Relaxed structures from a DFT study of P on Si's site at the perfect screw dislocation in SiC (F-43m)

They can include metastable forms and reference structures, such as a clean host or a free molecule. Learned potentials proposed many of the starting structures, and made any amorphous part.

Carriers that the clean core traps (288 C and 288 Si atoms, charge -2, net moment 0.2 μB), relaxed in r2SCAN:
576
Lattice="16.3671 -15.1168 1.5399 15.8743 15.1168 -1.5401 0 0 12.3218" pbc="T T T"
Si 23.154 7.87 -0.743
C 10.642 7.189 -0.573
C 21.359 7.278 -0.586
Si 10.643 5.306 -0.523
Si 12.422 7.831 -0.466
Si 19.551 10.426 -0.457
C 14.234 4.707 -0.386
C 19.581 4.758 -0.438
Si 16.01 5.355 -0.379
C 16 7.243 -0.411
Si 17.779 7.89 -0.439
C 12.421 9.714 -0.436
C 17.771 9.779 -0.397
Si 14.193 10.366 -0.365
Si 14.262 2.819 -0.277
C 14.176 12.251 -0.252
Si 15.937 12.91 -0.22
C 10.921 -0.394 0.047
Si 26.037 0.244 -0.02
Si 31.338 0.305 0.021
C 15.881 14.796 -0.024
Si 4.423 0.368 0.07
Si 23.062 0.451 0.095
C 19.772 -2.81 0.304
Si 10.879 -2.283 0.297
C 4.374 2.249 0.3
Si 27.687 2.785 0.341
Si 21.549 -2.151 0.351
C 25.915 2.132 0.449
C 9.127 -2.99 0.526
Si 6.148 2.868 0.504
Si 9.096 -4.819 0.604
C 6.144 4.754 0.582
C 23.404 -5.344 0.662
Si 24.062 5.347 0.702
C 24.065 7.236 0.745
C 7.284 -5.361 0.846
Si 7.939 5.34 0.812
C 7.944 7.227 0.767
Si 25.197 -4.75 0.914
C 22.255 4.797 0.931
Si 9.741 7.823 0.928
C 25.189 -2.865 0.997
Si 22.259 2.936 1.017
Si 20.462 7.91 0.99
C 20.459 9.8 1.038
Si 5.423 -2.139 1.146
C 8.27 -0.461 1.123
C 9.804 2.144 1.071
C 11.552 4.681 1.062
Si 13.331 5.325 1.129
Si 18.684 5.382 1.11
C 13.323 7.211 1.092
C 18.678 7.271 1.085
Si 15.101 7.86 1.129
Si 11.522 10.338 1.094
C 3.65 -2.799 1.204
Si 26.961 -2.258 1.224
C 20.493 2.251 1.216
Si 11.575 2.794 1.173
C 16.907 4.736 1.17
C 15.092 9.745 1.167
Si 16.866 10.397 1.17
C 15.161 2.193 1.3
Si 16.929 2.848 1.277
C 16.84 12.283 1.284
Si 20.483 0.354 1.445
C 26.91 -0.377 1.513
C 18.742 -0.292 1.528
Si 9.948 0.265 1.461
Si 15.221 0.305 1.504
C 13.47 -0.353 1.552
C 5.318 -0.257 1.578
Si 1.752 0.339 1.552
Si 28.675 0.276 1.57
Si 13.519 -2.238 1.746
C 15.411 -12.923 1.754
Si 17.175 -12.267 1.775
C 17.083 -2.835 1.764
Si 18.849 -2.175 1.776
C 28.611 2.163 1.822
Si 3.475 2.875 1.843
C 17.156 -10.38 1.881
Si 13.576 -9.793 1.922
Si 18.931 -9.733 1.942
Si 15.347 -7.257 1.921
C 15.338 -5.372 1.883
Si 17.113 -4.72 1.879
C 11.755 -2.89 1.852
C 11.797 -10.437 1.99
C 13.57 -7.906 1.959
C 18.928 -7.846 1.967
C 20.709 -5.316 2.012
Si 11.766 -4.774 1.96
C 22.506 -2.785 2.039
Si 8.182 -2.25 2.013
Si 9.984 -7.285 2.126
Si 20.711 -7.204 2.061
C 9.986 -5.406 2.125
Si 22.502 -4.687 2.137
Si 6.998 0.443 2.108
C 7.053 2.307 2.097
Si 24.982 2.818 2.119
C 24.981 4.708 2.174
Si 23.156 7.882 2.338
Si 6.377 -4.694 2.448
C 8.859 4.695 2.425
C 26.114 -5.424 2.47
C 6.385 -2.793 2.543
Si 23.068 0.492 2.528
C 23.174 2.357 2.534
Si 8.86 2.804 2.492
Si 21.357 5.406 2.508
C 10.642 7.195 2.51
C 21.359 7.288 2.498
Si 24.308 -2.246 2.557
C 19.578 4.764 2.643
Si 10.647 5.311 2.559
Si 12.423 7.833 2.615
Si 17.778 7.889 2.642
C 12.42 9.716 2.646
Si 19.549 10.42 2.623
C 27.887 -2.898 2.745
Si 19.593 2.876 2.75
C 14.23 4.702 2.696
Si 16.007 5.353 2.702
C 15.999 7.24 2.67
C 17.769 9.776 2.684
Si 14.193 10.367 2.717
Si 2.73 -2.175 2.809
Si 29.646 -2.239 2.849
C 12.479 2.159 2.777
C 17.824 2.227 2.837
Si 14.254 2.812 2.805
C 14.175 12.252 2.83
Si 15.936 12.91 2.863
C 21.405 -0.254 3.025
Si 12.533 0.276 3.042
Si 17.86 0.338 3.033
C 10.729 -0.377 3.132
C 29.612 -0.354 3.051
C 2.633 -0.292 3.059
C 16.116 -0.323 3.07
Si 26.072 0.268 3.147
Si 31.355 0.306 3.091
Si 4.367 0.359 3.142
C 15.88 14.796 3.062
C 18.077 -12.891 3.293
Si 14.505 -12.301 3.33
C 14.419 -2.868 3.302
Si 16.18 -2.209 3.268
C 14.481 -10.412 3.437
Si 16.256 -9.762 3.431
C 18.017 -5.339 3.446
Si 14.441 -4.752 3.415
C 19.768 -2.799 3.383
Si 10.836 -2.254 3.377
Si 21.541 -2.13 3.438
C 4.373 2.25 3.381
Si 27.699 2.795 3.425
C 19.829 -10.358 3.489
C 16.248 -7.875 3.462
Si 12.672 -7.284 3.516
Si 18.027 -7.226 3.49
C 12.668 -5.401 3.485
Si 19.798 -4.689 3.506
C 24.378 -0.448 3.454
C 25.929 2.149 3.533
Si 10.896 -9.803 3.575
Si 21.609 -9.726 3.627
C 10.891 -7.921 3.622
C 21.609 -7.846 3.634
C 9.046 -2.819 3.602
Si 6.137 2.923 3.595
C 23.408 -5.363 3.74
Si 9.068 -4.743 3.682
C 6.139 4.782 3.669
Si 23.402 -7.245 3.791
Si 24.054 5.347 3.782
C 7.945 7.229 3.849
C 24.062 7.236 3.823
C 7.279 -5.342 3.927
Si 7.942 5.345 3.894
Si 25.22 -4.817 3.979
C 25.251 -2.986 4.05
C 22.25 4.783 4.017
Si 9.741 7.824 4.018
Si 22.259 2.903 4.093
C 11.546 4.672 4.145
Si 20.457 7.91 4.073
C 20.451 9.794 4.122
Si 5.425 -2.159 4.224
C 9.784 2.116 4.175
Si 13.328 5.321 4.211
Si 18.681 5.383 4.192
C 13.322 7.208 4.173
C 18.676 7.269 4.166
Si 15.1 7.859 4.211
C 15.093 9.745 4.248
Si 11.521 10.337 4.18
C 3.65 -2.809 4.283
Si 27.001 -2.282 4.294
C 20.486 2.255 4.292
Si 11.566 2.779 4.263
C 16.905 4.736 4.251
Si 16.867 10.398 4.251
C 15.16 2.192 4.379
Si 16.927 2.848 4.357
C 16.843 12.285 4.365
Si 20.508 0.364 4.516
C 13.466 -0.356 4.601
C 27.041 -0.395 4.559
C 5.26 -0.291 4.636
C 18.751 -0.285 4.601
Si 1.756 0.339 4.644
Si 15.215 0.303 4.568
Si 28.739 0.274 4.639
Si 6.98 0.417 4.623
Si 9.902 0.239 4.72
C 15.416 -12.923 4.833
C 17.082 -2.833 4.846
Si 13.514 -2.242 4.815
Si 17.178 -12.268 4.855
C 11.751 -2.896 4.91
Si 18.847 -2.169 4.858
C 28.622 2.161 4.9
Si 3.475 2.875 4.927
C 17.157 -10.382 4.962
Si 13.578 -9.79 5.004
Si 18.931 -9.736 5.022
C 13.571 -7.903 5.041
C 18.926 -7.851 5.047
Si 15.348 -7.256 5.003
C 15.338 -5.371 4.966
Si 11.764 -4.778 5.028
Si 17.112 -4.719 4.961
C 11.8 -10.431 5.074
Si 20.707 -7.215 5.14
C 20.7 -5.33 5.089
C 22.486 -2.827 5.094
Si 9.982 -7.286 5.189
C 9.983 -5.407 5.175
Si 22.49 -4.711 5.209
C 24.368 -0.462 5.159
C 7.043 2.24 5.156
Si 24.954 2.799 5.187
Si 8.175 -2.3 5.269
C 24.967 4.697 5.251
Si 23.153 7.874 5.42
Si 6.366 -4.707 5.538
Si 24.295 -2.304 5.466
C 8.85 4.69 5.505
C 26.112 -5.423 5.564
C 6.366 -2.82 5.646
C 8.262 -0.47 5.608
C 23.149 2.272 5.585
Si 8.84 2.797 5.571
Si 10.643 5.306 5.64
Si 21.354 5.407 5.582
C 10.641 7.189 5.592
C 21.356 7.285 5.578
C 19.577 4.763 5.724
Si 12.423 7.831 5.697
Si 17.779 7.891 5.724
C 12.42 9.714 5.727
Si 19.552 10.426 5.706
C 27.884 -2.901 5.836
Si 19.592 2.876 5.827
C 14.234 4.707 5.777
Si 16.01 5.356 5.783
C 16 7.243 5.752
C 17.771 9.779 5.766
Si 14.193 10.365 5.798
Si 2.734 -2.17 5.891
Si 29.643 -2.241 5.935
C 12.497 2.162 5.859
C 17.822 2.227 5.918
Si 14.262 2.819 5.886
C 14.176 12.249 5.911
Si 15.936 12.909 5.943
C 29.61 -0.356 6.146
C 2.663 -0.286 6.146
C 21.336 -0.309 6.078
Si 26.022 0.236 6.055
Si 12.616 0.276 6.122
Si 17.856 0.337 6.106
Si 23.039 0.449 6.085
C 15.881 14.795 6.14
C 10.921 -0.394 6.209
C 16.102 -0.322 6.15
Si 31.35 0.305 6.181
Si 4.424 0.368 6.233
Si 16.174 -2.208 6.348
C 18.077 -12.891 6.376
Si 14.51 -12.298 6.411
C 14.409 -2.864 6.382
C 14.483 -10.412 6.518
Si 16.257 -9.762 6.511
C 16.248 -7.877 6.542
C 18.014 -5.345 6.527
Si 14.436 -4.751 6.495
C 19.761 -2.816 6.46
Si 10.879 -2.283 6.458
Si 21.533 -2.165 6.507
C 4.375 2.249 6.462
Si 27.681 2.776 6.496
C 19.829 -10.357 6.571
Si 12.667 -7.283 6.597
Si 18.025 -7.229 6.57
C 12.659 -5.396 6.567
Si 19.793 -4.7 6.585
C 25.897 2.116 6.587
Si 10.885 -9.805 6.656
Si 21.608 -9.719 6.718
C 10.881 -7.913 6.702
C 21.609 -7.84 6.719
C 9.128 -2.99 6.687
Si 6.148 2.869 6.666
C 6.144 4.755 6.743
C 23.403 -5.354 6.817
Si 9.096 -4.818 6.766
Si 23.403 -7.239 6.873
Si 24.06 5.346 6.864
C 7.943 7.229 6.929
C 24.063 7.235 6.906
C 7.284 -5.359 7.008
Si 25.196 -4.758 7.049
Si 7.939 5.342 6.974
C 25.189 -2.871 7.098
C 22.254 4.791 7.087
Si 9.737 7.834 7.088
C 9.804 2.145 7.232
Si 22.26 2.928 7.161
C 11.552 4.684 7.225
C 18.678 7.271 7.248
Si 20.462 7.91 7.155
C 20.459 9.8 7.202
Si 5.423 -2.139 7.308
C 8.27 -0.46 7.285
Si 11.575 2.795 7.336
C 16.907 4.736 7.333
Si 13.331 5.326 7.292
Si 18.684 5.383 7.273
C 13.322 7.213 7.255
Si 15.1 7.86 7.292
C 15.091 9.746 7.33
Si 11.516 10.347 7.253
Si 16.865 10.397 7.333
C 3.651 -2.799 7.367
Si 26.964 -2.253 7.365
C 20.492 2.248 7.367
Si 16.929 2.848 7.44
C 16.838 12.283 7.448
C 15.162 2.193 7.464
C 26.902 -0.379 7.611
Si 9.948 0.265 7.623
Si 20.475 0.352 7.59
C 13.47 -0.353 7.716
C 5.318 -0.257 7.741
C 18.737 -0.295 7.684
Si 1.752 0.338 7.715
Si 15.221 0.305 7.669
Si 28.666 0.273 7.704
C 15.414 -12.924 7.915
Si 17.177 -12.267 7.937
C 17.082 -2.836 7.925
Si 13.519 -2.239 7.908
Si 18.849 -2.178 7.938
C 17.156 -10.381 8.043
C 15.337 -5.374 8.044
Si 17.112 -4.721 8.041
C 11.755 -2.891 8.014
C 28.602 2.159 7.978
Si 3.475 2.876 8.005
C 11.791 -10.444 8.149
Si 13.573 -9.797 8.082
Si 18.93 -9.734 8.103
C 13.567 -7.908 8.119
C 18.926 -7.849 8.127
Si 15.345 -7.259 8.082
Si 11.765 -4.774 8.121
Si 20.708 -7.208 8.222
C 20.704 -5.324 8.17
C 22.497 -2.808 8.178
Si 8.182 -2.249 8.174
Si 9.983 -7.286 8.288
C 9.986 -5.407 8.287
Si 22.495 -4.697 8.292
Si 6.998 0.444 8.27
C 7.053 2.308 8.259
Si 24.975 2.798 8.274
C 24.979 4.695 8.33
Si 23.074 0.468 8.518
Si 23.157 7.878 8.5
C 26.104 -5.405 8.626
Si 6.377 -4.694 8.61
Si 24.305 -2.264 8.634
C 8.858 4.698 8.587
C 6.385 -2.793 8.705
C 23.175 2.321 8.663
Si 8.86 2.806 8.653
Si 10.645 5.317 8.72
Si 21.364 5.393 8.67
C 10.637 7.206 8.671
C 21.362 7.279 8.66
C 19.582 4.759 8.805
C 15.999 7.241 8.831
Si 12.42 7.839 8.776
Si 17.778 7.888 8.804
C 12.413 9.723 8.806
C 17.769 9.776 8.846
Si 19.549 10.42 8.785
C 27.874 -2.889 8.901
C 12.479 2.159 8.939
Si 19.601 2.871 8.91
C 14.23 4.702 8.857
Si 16.008 5.353 8.864
Si 14.188 10.37 8.878
Si 2.728 -2.175 8.972
Si 29.634 -2.236 9.008
C 17.83 2.225 8.999
Si 14.254 2.813 8.967
C 14.166 12.255 8.991
Si 15.929 12.911 9.024
C 24.415 -0.517 9.089
C 21.428 -0.253 9.146
C 29.59 -0.352 9.205
C 2.631 -0.293 9.222
C 16.124 -0.323 9.235
Si 12.533 0.276 9.205
Si 17.872 0.336 9.197
Si 31.34 0.306 9.25
C 15.868 14.797 9.223
C 10.729 -0.377 9.293
Si 26.026 0.243 9.284
Si 4.365 0.359 9.305
Si 16.183 -2.209 9.43
C 18.077 -12.892 9.455
Si 14.498 -12.303 9.489
C 14.421 -2.868 9.463
C 19.779 -2.797 9.54
Si 10.836 -2.254 9.539
C 4.372 2.251 9.542
C 14.478 -10.414 9.598
Si 16.254 -9.763 9.591
C 16.247 -7.876 9.623
C 12.668 -5.403 9.646
C 18.019 -5.338 9.607
Si 14.441 -4.753 9.576
Si 21.564 -2.129 9.588
Si 27.684 2.783 9.585
C 19.829 -10.358 9.651
Si 10.891 -9.811 9.736
Si 12.671 -7.287 9.677
Si 18.027 -7.226 9.651
Si 19.802 -4.687 9.666
C 25.913 2.132 9.693
Si 21.609 -9.724 9.788
C 10.89 -7.926 9.782
C 21.609 -7.844 9.796
Si 9.067 -4.745 9.843
C 9.046 -2.82 9.764
Si 6.137 2.924 9.756
C 6.14 4.784 9.831
C 23.405 -5.357 9.9
Si 24.059 5.334 9.944
Si 23.401 -7.239 9.952
C 7.944 7.235 10.011
C 24.063 7.228 9.984
C 7.28 -5.345 10.089
Si 25.211 -4.789 10.142
Si 7.942 5.35 10.055
C 25.231 -2.952 10.203
C 22.262 4.754 10.176
Si 9.737 7.836 10.181
Si 20.459 7.906 10.233
C 9.784 2.117 10.335
Si 22.275 2.861 10.261
C 11.545 4.674 10.303
C 13.321 7.21 10.332
C 18.677 7.267 10.327
C 20.452 9.791 10.282
Si 11.515 10.346 10.343
C 3.65 -2.809 10.444
Si 5.425 -2.159 10.386
Si 11.565 2.78 10.423
C 16.907 4.735 10.412
Si 13.328 5.322 10.371
Si 18.684 5.379 10.352
Si 15.099 7.86 10.37
C 15.091 9.747 10.407
Si 16.866 10.399 10.411
Si 26.979 -2.268 10.455
C 15.163 2.192 10.54
C 20.497 2.247 10.453
Si 16.931 2.847 10.518
C 16.842 12.286 10.524
C 27 -0.389 10.728
Si 15.219 0.303 10.729
Si 20.552 0.364 10.67
C 13.469 -0.356 10.763
C 5.26 -0.291 10.797
C 18.782 -0.286 10.763
Si 1.749 0.339 10.805
Si 28.709 0.273 10.797
Si 6.979 0.417 10.784
Si 9.901 0.239 10.881
C 15.41 -12.924 10.993
Si 17.175 -12.269 11.015
C 17.09 -2.831 11.007
Si 13.515 -2.242 10.976
Si 18.861 -2.17 11.018
C 17.156 -10.382 11.122
C 15.34 -5.371 11.127
Si 17.116 -4.718 11.122
C 11.752 -2.897 11.071
C 28.615 2.161 11.061
Si 3.474 2.875 11.087
C 11.795 -10.439 11.234
Si 13.574 -9.794 11.165
Si 18.931 -9.734 11.183
C 13.569 -7.906 11.202
C 18.927 -7.849 11.207
Si 15.347 -7.257 11.164
Si 11.764 -4.779 11.189
Si 20.71 -7.209 11.301
C 9.983 -5.41 11.336
C 20.706 -5.323 11.25
C 22.496 -2.806 11.256
C 7.042 2.24 11.317
Si 9.982 -7.291 11.35
Si 22.497 -4.693 11.37
Si 8.174 -2.301 11.43
Si 24.96 2.776 11.36
C 24.969 4.685 11.415
C 26.104 -5.403 11.732
Si 6.366 -4.709 11.699
Si 24.302 -2.254 11.652
Si 8.84 2.797 11.731
C 8.849 4.691 11.665
Si 21.36 5.396 11.739
C 6.366 -2.821 11.807
C 8.262 -0.47 11.769
C 23.157 2.249 11.786
C 24.444 -0.478 11.851
C 27.872 -2.892 12.001
C 12.497 2.162 12.019
Si 19.599 2.87 11.989
Si 2.733 -2.17 12.05
Si 29.632 -2.238 12.098
C 17.828 2.225 12.078
C 29.589 -0.353 12.312
C 2.661 -0.286 12.305
C 16.111 -0.321 12.309
C 21.368 -0.297 12.269
Si 12.616 0.275 12.281
Si 17.87 0.336 12.265
C 18.075 -12.891 12.536
C 14.412 -2.863 12.542
Si 16.178 -2.207 12.508
Si 14.504 -12.3 12.571
C 14.482 -10.412 12.678
C 19.829 -10.356 12.732
Si 16.256 -9.762 12.672
C 16.249 -7.876 12.703
Si 18.027 -7.227 12.731
C 12.66 -5.396 12.727
C 18.018 -5.342 12.688
Si 14.437 -4.75 12.656
Si 19.799 -4.694 12.747
Si 10.885 -9.81 12.817
Si 12.667 -7.283 12.758
Si 21.608 -9.717 12.879
C 10.881 -7.915 12.863
C 21.61 -7.837 12.88
Si 23.403 -7.232 13.035
